Relaxed structures from a DFT study of these cases:
- tricarbonyl(1,3-cyclohexadiene)ruthenium adsorbed on bare Pt(111)
- the reaction Ru(chd)(CO)3 → Ru(chd)(CO)2* + CO* (Ru(chd)(CO)3 = tricarbonyl(1,3-cyclohexadiene)ruthenium) on bare Pt(111)
- the reaction Ru(chd)(CO)3 → C9H7O3Ru* + H* (by C-H scission; Ru(chd)(CO)3 = tricarbonyl(1,3-cyclohexadiene)ruthenium) on bare Pt(111)
- the reaction Ru(chd)(CO)3 → RuC9H8O3* (in which its Ru-C bond parts; Ru(chd)(CO)3 = tricarbonyl(1,3-cyclohexadiene)ruthenium) on bare Pt(111)

They can include metastable forms and reference structures, such as a clean host or a free molecule. Learned potentials proposed many of the starting structures, and made any amorphous part.

A slab (C9H8O3Pt64Ru), relaxed in r2SCAN+rVV10 with the first 32 atoms held:
85
Lattice="11.1024 0 0 -5.5512 9.615 0 0 0 27.5" pbc="T T F"
Pt 0 1.602 6
Pt 2.776 1.602 6
Pt 5.551 1.602 6
Pt 8.327 1.602 6
Pt -1.388 4.006 6
Pt 1.388 4.006 6
Pt 4.163 4.006 6
Pt 6.939 4.006 6
Pt -2.776 6.41 6
Pt 0 6.41 6
Pt 2.776 6.41 6
Pt 5.551 6.41 6
Pt -4.163 8.814 6
Pt -1.388 8.814 6
Pt 1.388 8.814 6
Pt 4.163 8.814 6
Pt 1.388 0.801 8.266
Pt 4.163 0.801 8.266
Pt 6.939 0.801 8.266
Pt 9.715 0.801 8.266
Pt 0 3.205 8.266
Pt 2.776 3.205 8.266
Pt 5.551 3.205 8.266
Pt 8.327 3.205 8.266
Pt -1.388 5.609 8.266
Pt 1.388 5.609 8.266
Pt 4.163 5.609 8.266
Pt 6.939 5.609 8.266
Pt -2.776 8.012 8.266
Pt 0 8.012 8.266
Pt 2.776 8.012 8.266
Pt 5.551 8.012 8.266
Pt 5.523 0.012 10.499
Pt 8.326 0.006 10.484
Pt 1.374 2.418 10.505
Pt 4.147 2.41 10.493
Pt 6.927 2.419 10.498
Pt 9.711 2.407 10.494
Pt -0.019 4.839 10.53
Pt 2.761 4.82 10.501
Pt 5.543 4.848 10.534
Pt 8.308 4.828 10.515
Pt -1.416 7.215 10.534
Pt 1.354 7.223 10.517
Pt 4.166 7.218 10.531
Pt 6.922 7.232 10.582
Pt -5.525 9.608 10.568
Pt -2.815 9.6 10.564
Pt 5.524 1.643 12.792
Pt 8.299 1.631 12.799
Pt -0.03 1.652 12.801
Pt 2.745 1.651 12.791
Pt -1.416 3.98 12.781
Pt 1.352 4.031 12.796
Pt 4.118 4.01 12.775
Pt 6.904 3.988 12.789
Pt 2.71 6.439 12.771
Pt -1.387 8.911 12.83
Pt 1.392 8.876 12.769
Pt 4.1 8.882 12.782
Pt -2.813 6.364 12.853
Pt 0.003 6.427 12.93
Pt 5.458 6.418 12.924
Pt -4.224 8.887 13.116
C -1.431 7.296 14.069
C 5.184 6.701 14.868
Ru -3.978 6.964 15.247
C -4.321 8.952 15.163
O -1.616 7.425 15.266
O 4.168 6.681 15.473
H 7.956 4.028 15.56
O 1.024 0.256 15.856
C 7.87 4.879 16.232
H 5.721 4.722 16.305
H -1.154 5.33 16.309
C 6.597 5.285 16.606
C -2.005 5.274 16.989
C 6.446 6.567 17.251
C -3.47 7.299 17.414
H 5.465 6.953 17.485
H -1.335 7.25 17.594
H -1.782 4.448 17.676
H -3.556 8.334 17.725
C -2.185 6.592 17.761
H -2.226 6.399 18.84

A slab (C9H8O3Pt64Ru), relaxed in r2SCAN+rVV10 with the first 32 atoms held:
85
Lattice="11.1024 0 0 -5.5512 9.615 0 0 0 27.5" pbc="T T F"
Pt 0 1.602 6
Pt 2.776 1.602 6
Pt 5.551 1.602 6
Pt 8.327 1.602 6
Pt -1.388 4.006 6
Pt 1.388 4.006 6
Pt 4.163 4.006 6
Pt 6.939 4.006 6
Pt -2.776 6.41 6
Pt 0 6.41 6
Pt 2.776 6.41 6
Pt 5.551 6.41 6
Pt -4.163 8.814 6
Pt -1.388 8.814 6
Pt 1.388 8.814 6
Pt 4.163 8.814 6
Pt 1.388 0.801 8.266
Pt 4.163 0.801 8.266
Pt 6.939 0.801 8.266
Pt 9.715 0.801 8.266
Pt 0 3.205 8.266
Pt 2.776 3.205 8.266
Pt 5.551 3.205 8.266
Pt 8.327 3.205 8.266
Pt -1.388 5.609 8.266
Pt 1.388 5.609 8.266
Pt 4.163 5.609 8.266
Pt 6.939 5.609 8.266
Pt -2.776 8.012 8.266
Pt 0 8.012 8.266
Pt 2.776 8.012 8.266
Pt 5.551 8.012 8.266
Pt 5.55 0.01 10.473
Pt -1.384 2.4 10.495
Pt 1.38 2.402 10.497
Pt 4.16 2.412 10.483
Pt 6.933 2.412 10.481
Pt -2.781 4.821 10.489
Pt -0.002 4.811 10.496
Pt 2.775 4.821 10.493
Pt 5.546 4.868 10.536
Pt -1.398 7.214 10.493
Pt 1.401 7.211 10.497
Pt -2.825 9.596 10.535
Pt 2.825 9.589 10.527
Pt 4.201 7.217 10.635
Pt 6.907 7.224 10.613
Pt 5.552 9.586 10.61
Pt 6.948 3.987 12.741
Pt -1.337 8.827 12.745
Pt 1.319 8.827 12.741
Pt 5.539 1.619 12.787
Pt -0.007 1.661 12.788
Pt 2.791 1.667 12.767
Pt 8.293 1.669 12.753
Pt -1.384 4.026 12.783
Pt 1.374 4.026 12.789
Pt 4.139 3.997 12.752
Pt -2.752 6.399 12.775
Pt -0.005 6.406 12.784
Pt 2.746 6.396 12.796
Pt -4.071 8.877 12.987
Pt 4.036 8.888 12.973
Pt 5.548 6.32 13.173
H 6.555 4.669 14.875
C -3.579 8.865 14.855
C 3.547 8.988 14.86
H 4.08 4.251 15.142
C 5.867 5.489 15.147
Ru 5.491 8.291 15.236
H 3.011 6.36 15.476
O 2.622 9.283 15.516
O -2.683 9.062 15.58
C 4.611 4.945 15.808
C 6.575 6.444 16.001
H -3.443 6.468 15.973
C 0.031 0.207 16.265
C 3.679 6.044 16.29
H 4.95 4.35 16.667
C 4.458 7.219 16.837
O 0.096 1.15 16.916
C 5.874 7.129 17.016
H 3.023 5.664 17.081
H 3.913 7.874 17.508
H 6.403 7.662 17.797

A slab (C9H8O3Pt64Ru), relaxed in r2SCAN+rVV10 with the first 32 atoms held:
85
Lattice="11.1024 0 0 -5.5512 9.615 0 0 0 27.5" pbc="T T F"
Pt 0 1.602 6
Pt 2.776 1.602 6
Pt 5.551 1.602 6
Pt 8.327 1.602 6
Pt -1.388 4.006 6
Pt 1.388 4.006 6
Pt 4.163 4.006 6
Pt 6.939 4.006 6
Pt -2.776 6.41 6
Pt 0 6.41 6
Pt 2.776 6.41 6
Pt 5.551 6.41 6
Pt -4.163 8.814 6
Pt -1.388 8.814 6
Pt 1.388 8.814 6
Pt 4.163 8.814 6
Pt 1.388 0.801 8.266
Pt 4.163 0.801 8.266
Pt 6.939 0.801 8.266
Pt 9.715 0.801 8.266
Pt 0 3.205 8.266
Pt 2.776 3.205 8.266
Pt 5.551 3.205 8.266
Pt 8.327 3.205 8.266
Pt -1.388 5.609 8.266
Pt 1.388 5.609 8.266
Pt 4.163 5.609 8.266
Pt 6.939 5.609 8.266
Pt -2.776 8.012 8.266
Pt 0 8.012 8.266
Pt 2.776 8.012 8.266
Pt 5.551 8.012 8.266
Pt 11.093 -0.001 10.498
Pt -1.383 2.402 10.486
Pt 1.384 2.407 10.498
Pt 4.153 2.4 10.494
Pt 6.932 2.405 10.497
Pt -2.779 4.813 10.496
Pt 0.006 4.85 10.535
Pt 2.765 4.824 10.506
Pt 5.54 4.815 10.498
Pt -4.168 7.221 10.494
Pt 4.141 7.209 10.509
Pt -2.767 9.608 10.506
Pt 2.741 9.589 10.537
Pt -1.37 7.207 10.553
Pt 1.36 7.228 10.594
Pt 0.012 9.602 10.553
Pt 8.345 1.648 12.749
Pt -1.418 3.968 12.75
Pt 0.007 1.595 12.798
Pt 2.763 1.605 12.799
Pt 5.508 1.647 12.774
Pt 1.396 3.962 12.778
Pt 4.15 4.013 12.779
Pt 6.911 4.022 12.776
Pt -2.834 6.424 12.773
Pt 2.756 6.415 12.81
Pt 5.535 6.416 12.785
Pt -4.175 8.82 12.798
Pt -1.432 8.836 12.806
Pt 4.2 8.824 12.783
Pt -0.059 6.338 12.989
Pt 1.416 8.907 12.995
C -0.351 5.892 14.907
C 1.614 9.389 14.898
H 3.739 5.955 15.027
O -0.983 5.047 15.422
Ru 0.824 7.517 15.421
O 7.56 0.713 15.481
H 1.853 4.298 15.508
C 2.952 6.109 15.766
C -0.715 8.435 15.898
H 3.628 8.114 16.109
C 2.315 4.871 16.322
O -1.62 8.987 16.34
C 2.913 7.346 16.388
H 3.121 4.225 16.694
C 1.829 7.66 17.273
H 0.445 4.516 17.361
C 1.305 5.18 17.429
C 0.855 6.623 17.402
H 1.786 8.608 17.793
H -0.022 6.844 18.003
H 1.759 5.005 18.413

A slab (C9H8O3Pt64Ru), relaxed in r2SCAN+rVV10 with the first 32 atoms held:
85
Lattice="11.1024 0 0 -5.5512 9.615 0 0 0 27.5" pbc="T T F"
Pt 0 1.602 6
Pt 2.776 1.602 6
Pt 5.551 1.602 6
Pt 8.327 1.602 6
Pt -1.388 4.006 6
Pt 1.388 4.006 6
Pt 4.163 4.006 6
Pt 6.939 4.006 6
Pt -2.776 6.41 6
Pt 0 6.41 6
Pt 2.776 6.41 6
Pt 5.551 6.41 6
Pt -4.163 8.814 6
Pt -1.388 8.814 6
Pt 1.388 8.814 6
Pt 4.163 8.814 6
Pt 1.388 0.801 8.266
Pt 4.163 0.801 8.266
Pt 6.939 0.801 8.266
Pt 9.715 0.801 8.266
Pt 0 3.205 8.266
Pt 2.776 3.205 8.266
Pt 5.551 3.205 8.266
Pt 8.327 3.205 8.266
Pt -1.388 5.609 8.266
Pt 1.388 5.609 8.266
Pt 4.163 5.609 8.266
Pt 6.939 5.609 8.266
Pt -2.776 8.012 8.266
Pt 0 8.012 8.266
Pt 2.776 8.012 8.266
Pt 5.551 8.012 8.266
Pt 2.788 0.012 10.493
Pt 5.574 0.007 10.504
Pt 4.162 2.407 10.497
Pt 6.985 2.378 10.518
Pt -2.764 4.805 10.486
Pt 0.017 4.816 10.493
Pt 2.777 4.808 10.498
Pt 5.544 4.803 10.478
Pt -4.161 7.222 10.487
Pt -1.37 7.223 10.497
Pt 1.404 7.228 10.506
Pt 4.163 7.264 10.525
Pt -0.007 0.025 10.576
Pt 8.363 0.018 10.595
Pt -1.369 2.388 10.576
Pt 1.347 2.383 10.578
Pt 6.907 4.063 12.732
Pt 5.581 6.362 12.735
Pt -4.082 8.824 12.749
Pt 2.817 1.614 12.802
Pt 5.519 1.617 12.781
Pt 1.416 4.042 12.805
Pt 4.151 4.004 12.805
Pt -1.338 4.075 12.751
Pt -2.742 6.432 12.762
Pt 0.023 6.436 12.795
Pt 2.769 6.377 12.789
Pt -1.357 8.826 12.794
Pt 1.389 8.819 12.801
Pt 8.25 1.698 12.928
Pt 4.201 8.701 12.945
Pt 0.062 1.645 13.073
C 8.289 2.367 14.804
C 4.842 8.485 14.787
C 0.187 1.597 15.084
Ru 9.444 0.712 15.215
O 7.768 3.306 15.287
O 5.434 7.668 15.39
O 1.034 1.945 15.812
H 1.28 9.052 15.823
C 7.547 0.007 16.411
H 6.359 1.777 16.568
H 3.328 7.916 16.617
C 3.182 8.974 16.787
C 7.012 1.168 17.194
C 9.809 0.186 17.253
C 9.495 1.57 17.277
H -0.785 2.258 17.443
H 5.232 9.389 17.477
H 7.989 3.064 17.597
C 8.147 2.007 17.796
H 6.37 0.753 17.98
H 8.178 1.893 18.885

A slab (C9H8O3Pt64Ru), relaxed in r2SCAN+rVV10 with the first 32 atoms held:
85
Lattice="11.1024 0 0 -5.5512 9.615 0 0 0 27.5" pbc="T T F"
Pt 0 1.602 6
Pt 2.776 1.602 6
Pt 5.551 1.602 6
Pt 8.327 1.602 6
Pt -1.388 4.006 6
Pt 1.388 4.006 6
Pt 4.163 4.006 6
Pt 6.939 4.006 6
Pt -2.776 6.41 6
Pt 0 6.41 6
Pt 2.776 6.41 6
Pt 5.551 6.41 6
Pt -4.163 8.814 6
Pt -1.388 8.814 6
Pt 1.388 8.814 6
Pt 4.163 8.814 6
Pt 1.388 0.801 8.266
Pt 4.163 0.801 8.266
Pt 6.939 0.801 8.266
Pt 9.715 0.801 8.266
Pt 0 3.205 8.266
Pt 2.776 3.205 8.266
Pt 5.551 3.205 8.266
Pt 8.327 3.205 8.266
Pt -1.388 5.609 8.266
Pt 1.388 5.609 8.266
Pt 4.163 5.609 8.266
Pt 6.939 5.609 8.266
Pt -2.776 8.012 8.266
Pt 0 8.012 8.266
Pt 2.776 8.012 8.266
Pt 5.551 8.012 8.266
Pt 1.386 2.41 10.497
Pt 4.164 2.403 10.499
Pt 6.943 2.408 10.496
Pt -1.385 2.457 10.539
Pt 2.769 4.806 10.496
Pt 5.558 4.807 10.495
Pt -4.117 7.185 10.539
Pt 1.342 7.181 10.536
Pt 4.163 7.213 10.485
Pt -2.773 9.609 10.496
Pt -0.005 9.607 10.497
Pt 2.779 9.612 10.482
Pt 5.55 9.613 10.486
Pt -2.753 4.818 10.589
Pt -0.021 4.819 10.592
Pt -1.388 7.185 10.591
Pt 0.026 1.565 12.763
Pt 2.785 1.604 12.789
Pt 5.543 1.606 12.787
Pt 8.307 1.563 12.758
Pt 1.431 3.981 12.787
Pt 4.164 3.994 12.787
Pt 6.9 3.981 12.779
Pt 2.817 6.404 12.763
Pt 5.509 6.409 12.758
Pt -4.18 8.846 12.765
Pt 4.167 8.812 12.788
Pt -1.394 8.857 12.783
Pt 1.413 8.851 12.753
Pt -1.38 3.933 12.99
Pt -2.839 6.44 12.991
Pt 0.061 6.444 12.984
C -1.459 3.551 14.888
C -3.231 6.511 14.926
C 0.308 6.79 14.867
Ru -1.449 5.637 15.383
O 9.599 2.575 15.537
O 6.922 6.922 15.482
O 1.074 7.404 15.51
H 8.02 3.848 16.914
H -0.903 8.035 16.858
C -2.574 4.781 17.127
C -1.378 7.09 17.098
C -1.162 4.719 17.326
C -0.517 5.973 17.318
H -0.602 3.796 17.372
H 0.56 6.051 17.354
H -3.326 7.916 17.42
H 6.725 5.864 17.544
C 7.746 5.8 17.915
C -2.67 7.17 17.865
H 7.684 5.429 18.944
H -2.428 7.529 18.872

A slab (C9H8O3Pt64Ru), relaxed in r2SCAN+rVV10 with the first 32 atoms held:
85
Lattice="11.1024 0 0 -5.5512 9.615 0 0 0 27.5" pbc="T T F"
Pt 0 1.602 6
Pt 2.776 1.602 6
Pt 5.551 1.602 6
Pt 8.327 1.602 6
Pt -1.388 4.006 6
Pt 1.388 4.006 6
Pt 4.163 4.006 6
Pt 6.939 4.006 6
Pt -2.776 6.41 6
Pt 0 6.41 6
Pt 2.776 6.41 6
Pt 5.551 6.41 6
Pt -4.163 8.814 6
Pt -1.388 8.814 6
Pt 1.388 8.814 6
Pt 4.163 8.814 6
Pt 1.388 0.801 8.266
Pt 4.163 0.801 8.266
Pt 6.939 0.801 8.266
Pt 9.715 0.801 8.266
Pt 0 3.205 8.266
Pt 2.776 3.205 8.266
Pt 5.551 3.205 8.266
Pt 8.327 3.205 8.266
Pt -1.388 5.609 8.266
Pt 1.388 5.609 8.266
Pt 4.163 5.609 8.266
Pt 6.939 5.609 8.266
Pt -2.776 8.012 8.266
Pt 0 8.012 8.266
Pt 2.776 8.012 8.266
Pt 5.551 8.012 8.266
Pt 2.772 0.024 10.486
Pt 5.592 0.008 10.54
Pt -1.388 2.425 10.497
Pt 1.387 2.424 10.492
Pt 4.166 2.426 10.487
Pt 6.938 2.428 10.487
Pt -2.779 4.836 10.503
Pt 0.004 4.838 10.499
Pt 2.776 4.847 10.498
Pt 5.543 4.853 10.532
Pt -1.392 7.24 10.495
Pt 1.404 7.247 10.542
Pt 6.919 7.237 10.543
Pt 11.062 0.015 10.564
Pt 4.197 7.232 10.642
Pt 2.787 9.608 10.568
Pt 0.034 1.721 12.792
Pt 2.777 1.661 12.797
Pt 5.526 1.687 12.774
Pt 8.327 1.701 12.768
Pt 1.378 4.049 12.794
Pt 4.129 4.021 12.779
Pt 6.951 4.023 12.773
Pt -1.386 4.064 12.79
Pt -0.04 6.445 12.79
Pt 2.711 6.378 12.808
Pt -2.736 6.469 12.783
Pt -4.116 8.921 12.786
Pt -1.417 8.877 12.778
Pt 1.328 8.896 12.944
Pt 5.547 6.462 12.97
Pt 4.218 8.966 13.003
C 6.075 6.164 14.7
Ru 2.786 7.771 14.998
C 1.265 9.038 14.951
C 4.212 9.182 15.014
H 1.044 5.433 15.394
O 6.104 0.049 15.641
O 10.417 0.211 15.743
H 3.455 5.177 15.848
O 6.371 5.993 15.796
C 1.515 6.15 16.063
C 2.901 6.006 16.276
H -0.235 7.273 16.505
C 3.57 7.11 16.887
C 0.616 6.845 17.039
H 4.644 7.131 17.011
C 2.72 8.198 17.212
H 3.197 9.132 17.486
H 0.197 6.085 17.711
C 1.37 7.923 17.824
H 0.787 8.839 17.881
H 1.548 7.595 18.855

A slab (C9H8O3Pt64Ru), relaxed in r2SCAN+rVV10 with the first 32 atoms held:
85
Lattice="11.1024 0 0 -5.5512 9.615 0 0 0 27.5" pbc="T T F"
Pt 0 1.602 6
Pt 2.776 1.602 6
Pt 5.551 1.602 6
Pt 8.327 1.602 6
Pt -1.388 4.006 6
Pt 1.388 4.006 6
Pt 4.163 4.006 6
Pt 6.939 4.006 6
Pt -2.776 6.41 6
Pt 0 6.41 6
Pt 2.776 6.41 6
Pt 5.551 6.41 6
Pt -4.163 8.814 6
Pt -1.388 8.814 6
Pt 1.388 8.814 6
Pt 4.163 8.814 6
Pt 1.388 0.801 8.266
Pt 4.163 0.801 8.266
Pt 6.939 0.801 8.266
Pt 9.715 0.801 8.266
Pt 0 3.205 8.266
Pt 2.776 3.205 8.266
Pt 5.551 3.205 8.266
Pt 8.327 3.205 8.266
Pt -1.388 5.609 8.266
Pt 1.388 5.609 8.266
Pt 4.163 5.609 8.266
Pt 6.939 5.609 8.266
Pt -2.776 8.012 8.266
Pt 0 8.012 8.266
Pt 2.776 8.012 8.266
Pt 5.551 8.012 8.266
Pt 2.782 0.026 10.488
Pt 11.068 0.018 10.547
Pt -1.392 2.431 10.495
Pt 1.394 2.423 10.489
Pt 4.178 2.421 10.49
Pt 6.941 2.434 10.489
Pt 0.001 4.837 10.499
Pt 2.779 4.839 10.488
Pt -2.785 4.851 10.528
Pt 5.547 4.857 10.531
Pt -4.175 7.239 10.546
Pt -1.428 7.223 10.543
Pt 1.386 7.242 10.544
Pt 0.042 9.61 10.546
Pt 4.191 7.236 10.59
Pt 2.782 9.609 10.568
Pt 0.045 1.73 12.781
Pt 2.797 1.668 12.794
Pt 5.545 1.669 12.783
Pt 8.332 1.693 12.767
Pt 4.154 4.029 12.782
Pt 6.931 4.006 12.787
Pt -1.382 4.057 12.789
Pt 1.388 4.056 12.784
Pt -0.045 6.443 12.791
Pt 2.755 6.369 12.764
Pt -4.113 8.945 12.774
Pt -1.394 8.881 12.784
Pt -2.772 6.475 12.963
Pt 5.543 6.463 12.983
Pt 1.362 8.866 12.977
Pt 4.252 8.962 12.961
C 6.95 6.308 14.39
Ru 2.969 7.701 14.965
C 1.378 8.897 14.992
C 4.311 9.183 14.975
H 1.277 5.328 15.384
O 6.956 6.239 15.562
O 10.507 0.246 15.678
H 3.721 5.106 15.674
O 0.659 9.458 15.73
C 1.777 6.028 16.049
C 3.175 5.901 16.172
H 0.034 7.094 16.639
C 3.866 6.996 16.779
H 4.948 7.027 16.814
C 0.929 6.673 17.102
C 3.022 8.057 17.198
H 3.501 8.988 17.478
H 0.574 5.884 17.776
C 1.708 7.749 17.866
H 1.116 8.656 17.966
H 1.939 7.409 18.883

A slab (C9H8O3Pt64Ru), relaxed in r2SCAN+rVV10 with the first 32 atoms held:
85
Lattice="11.1024 0 0 -5.5512 9.615 0 0 0 27.5" pbc="T T F"
Pt 0 1.602 6
Pt 2.776 1.602 6
Pt 5.551 1.602 6
Pt 8.327 1.602 6
Pt -1.388 4.006 6
Pt 1.388 4.006 6
Pt 4.163 4.006 6
Pt 6.939 4.006 6
Pt -2.776 6.41 6
Pt 0 6.41 6
Pt 2.776 6.41 6
Pt 5.551 6.41 6
Pt -4.163 8.814 6
Pt -1.388 8.814 6
Pt 1.388 8.814 6
Pt 4.163 8.814 6
Pt 1.388 0.801 8.266
Pt 4.163 0.801 8.266
Pt 6.939 0.801 8.266
Pt 9.715 0.801 8.266
Pt 0 3.205 8.266
Pt 2.776 3.205 8.266
Pt 5.551 3.205 8.266
Pt 8.327 3.205 8.266
Pt -1.388 5.609 8.266
Pt 1.388 5.609 8.266
Pt 4.163 5.609 8.266
Pt 6.939 5.609 8.266
Pt -2.776 8.012 8.266
Pt 0 8.012 8.266
Pt 2.776 8.012 8.266
Pt 5.551 8.012 8.266
Pt -1.389 2.405 10.509
Pt 1.392 2.413 10.49
Pt 4.175 2.399 10.476
Pt 6.944 2.413 10.507
Pt -2.78 4.817 10.519
Pt -0.011 4.811 10.505
Pt 2.781 4.84 10.513
Pt 5.57 4.835 10.542
Pt -1.393 7.218 10.49
Pt 1.403 7.228 10.522
Pt -2.803 9.597 10.533
Pt 0.035 9.601 10.518
Pt 4.187 7.209 10.581
Pt 6.909 7.232 10.601
Pt 2.801 9.612 10.551
Pt 5.55 9.598 10.551
Pt 0.027 1.642 12.771
Pt 5.537 1.589 12.785
Pt 8.327 1.62 12.814
Pt 2.804 1.655 12.762
Pt -1.343 4.038 12.834
Pt 1.393 4.027 12.782
Pt 4.154 3.985 12.761
Pt 6.921 3.992 12.834
Pt -2.753 6.444 12.772
Pt -0.031 6.406 12.781
Pt -1.365 8.824 12.775
Pt 2.746 6.392 12.864
Pt 1.351 8.841 12.928
Pt 4.216 8.871 12.908
Pt 5.576 6.299 13.025
Pt -4.116 8.891 13.002
H 8.351 3.229 13.725
C 2.793 8.057 14.123
C 5.549 6.172 15.012
C -3.971 9.187 14.981
H 3.51 5.509 15.197
H -3.443 6.666 15.284
O 2.937 8.016 15.333
Ru 5.344 8.398 15.406
O 2.472 0.04 15.592
C 6.669 6.624 15.733
C 4.43 5.51 15.784
H 4.709 4.458 15.916
C 10.406 0.487 16.067
O 10.144 1.484 16.566
C 6.42 7.33 16.959
C 4.182 6.2 17.148
H 3.135 6.492 17.221
C 5.07 7.398 17.36
H -3.877 7.853 17.458
H 4.376 5.503 17.972
H 4.823 8.041 18.199

A slab (C9H8O3Pt64Ru), relaxed in r2SCAN+rVV10 with the first 32 atoms held:
85
Lattice="11.1024 0 0 -5.5512 9.615 0 0 0 27.5" pbc="T T F"
Pt 0 1.602 6
Pt 2.776 1.602 6
Pt 5.551 1.602 6
Pt 8.327 1.602 6
Pt -1.388 4.006 6
Pt 1.388 4.006 6
Pt 4.163 4.006 6
Pt 6.939 4.006 6
Pt -2.776 6.41 6
Pt 0 6.41 6
Pt 2.776 6.41 6
Pt 5.551 6.41 6
Pt -4.163 8.814 6
Pt -1.388 8.814 6
Pt 1.388 8.814 6
Pt 4.163 8.814 6
Pt 1.388 0.801 8.266
Pt 4.163 0.801 8.266
Pt 6.939 0.801 8.266
Pt 9.715 0.801 8.266
Pt 0 3.205 8.266
Pt 2.776 3.205 8.266
Pt 5.551 3.205 8.266
Pt 8.327 3.205 8.266
Pt -1.388 5.609 8.266
Pt 1.388 5.609 8.266
Pt 4.163 5.609 8.266
Pt 6.939 5.609 8.266
Pt -2.776 8.012 8.266
Pt 0 8.012 8.266
Pt 2.776 8.012 8.266
Pt 5.551 8.012 8.266
Pt 5.538 0.004 10.498
Pt -1.385 2.417 10.525
Pt 1.374 2.408 10.509
Pt 4.148 2.405 10.499
Pt 6.928 2.429 10.521
Pt 2.756 4.796 10.502
Pt 8.323 4.792 10.544
Pt -1.398 7.206 10.515
Pt 1.357 7.189 10.514
Pt 4.169 7.178 10.525
Pt -5.545 9.606 10.521
Pt -2.801 9.598 10.535
Pt 2.775 9.602 10.468
Pt -0.051 4.809 10.591
Pt 5.577 4.811 10.589
Pt 6.924 7.203 10.553
Pt 8.311 1.556 12.737
Pt 0 1.58 12.805
Pt 2.745 1.611 12.796
Pt 5.533 1.624 12.779
Pt 1.34 3.995 12.81
Pt 4.122 3.989 12.784
Pt -2.783 6.372 12.784
Pt 2.707 6.394 12.779
Pt 1.402 8.833 12.759
Pt 4.136 8.834 12.77
Pt -1.393 8.894 12.824
Pt 0.005 6.417 12.948
Pt 5.444 6.413 12.939
Pt -4.195 8.812 12.929
Pt -1.431 3.921 13.026
Pt 6.944 3.996 12.983
C -1.435 7.317 14.082
C 5.229 6.729 14.949
C -2.069 3.666 15.032
C 7.546 3.824 15.021
Ru -3.957 6.984 15.105
H 9.276 2.61 15.173
H 7.034 2.869 15.188
O -1.671 7.414 15.277
H -0.748 5.346 15.374
O 4.224 6.682 15.561
C -1.238 4.563 15.947
C 6.923 4.852 15.875
H 5.857 4.725 16.021
H -0.42 3.962 16.351
C -4.314 8.162 16.485
C 7.658 5.565 16.829
C -2.011 5.218 17.102
O -4.561 8.921 17.309
H -1.456 6.09 17.453
H 7.11 5.939 17.687
H -2.055 4.525 17.955

A slab (C9H8O3Pt64Ru), relaxed in r2SCAN+rVV10 with the first 32 atoms held:
85
Lattice="11.1024 0 0 -5.5512 9.615 0 0 0 27.5" pbc="T T F"
Pt 0 1.602 6
Pt 2.776 1.602 6
Pt 5.551 1.602 6
Pt 8.327 1.602 6
Pt -1.388 4.006 6
Pt 1.388 4.006 6
Pt 4.163 4.006 6
Pt 6.939 4.006 6
Pt -2.776 6.41 6
Pt 0 6.41 6
Pt 2.776 6.41 6
Pt 5.551 6.41 6
Pt -4.163 8.814 6
Pt -1.388 8.814 6
Pt 1.388 8.814 6
Pt 4.163 8.814 6
Pt 1.388 0.801 8.266
Pt 4.163 0.801 8.266
Pt 6.939 0.801 8.266
Pt 9.715 0.801 8.266
Pt 0 3.205 8.266
Pt 2.776 3.205 8.266
Pt 5.551 3.205 8.266
Pt 8.327 3.205 8.266
Pt -1.388 5.609 8.266
Pt 1.388 5.609 8.266
Pt 4.163 5.609 8.266
Pt 6.939 5.609 8.266
Pt -2.776 8.012 8.266
Pt 0 8.012 8.266
Pt 2.776 8.012 8.266
Pt 5.551 8.012 8.266
Pt 2.771 0.003 10.488
Pt 8.343 0.007 10.492
Pt 11.093 0.009 10.479
Pt -1.402 2.449 10.546
Pt 1.372 2.419 10.487
Pt 4.164 2.418 10.488
Pt 6.949 2.443 10.522
Pt 2.762 4.822 10.481
Pt 5.595 4.818 10.54
Pt -4.14 7.183 10.549
Pt -1.416 7.195 10.525
Pt 1.402 7.209 10.485
Pt 4.209 7.194 10.532
Pt 0.023 9.608 10.467
Pt -0.053 4.806 10.556
Pt -2.746 4.795 10.743
Pt 5.517 1.533 12.732
Pt 1.39 4.039 12.748
Pt 4.092 4.036 12.744
Pt -1.336 8.907 12.737
Pt 8.334 1.548 12.778
Pt -0.019 1.623 12.756
Pt 2.75 1.635 12.763
Pt 2.801 6.433 12.801
Pt 0.069 6.479 12.754
Pt 1.43 8.816 12.795
Pt 4.176 8.821 12.801
Pt -4.206 8.897 12.753
Pt 6.807 3.839 12.92
Pt 5.567 6.427 12.891
Pt -2.689 6.639 12.941
Pt -1.424 4.063 13.248
C 6.285 3.632 14.848
C -2.746 7.153 14.913
H 0.558 3.518 15.034
Ru 7.421 5.344 15.022
H -0.272 6.261 15.041
C -0.344 4.109 15.187
H 9.597 2.296 15.271
C -1.532 3.375 15.401
O 5.657 2.862 15.467
O -2.382 8.093 15.506
C -0.141 5.475 15.802
H 0.903 5.566 16.11
C 6.077 6.025 16.077
C 8.5 3.892 16.255
H 7.806 3.167 16.658
O 5.23 6.447 16.729
C -2.437 5.14 16.888
C -1.07 5.759 16.985
H -1.131 6.833 17.157
H -3.078 5.341 17.74
H -0.634 5.329 17.899
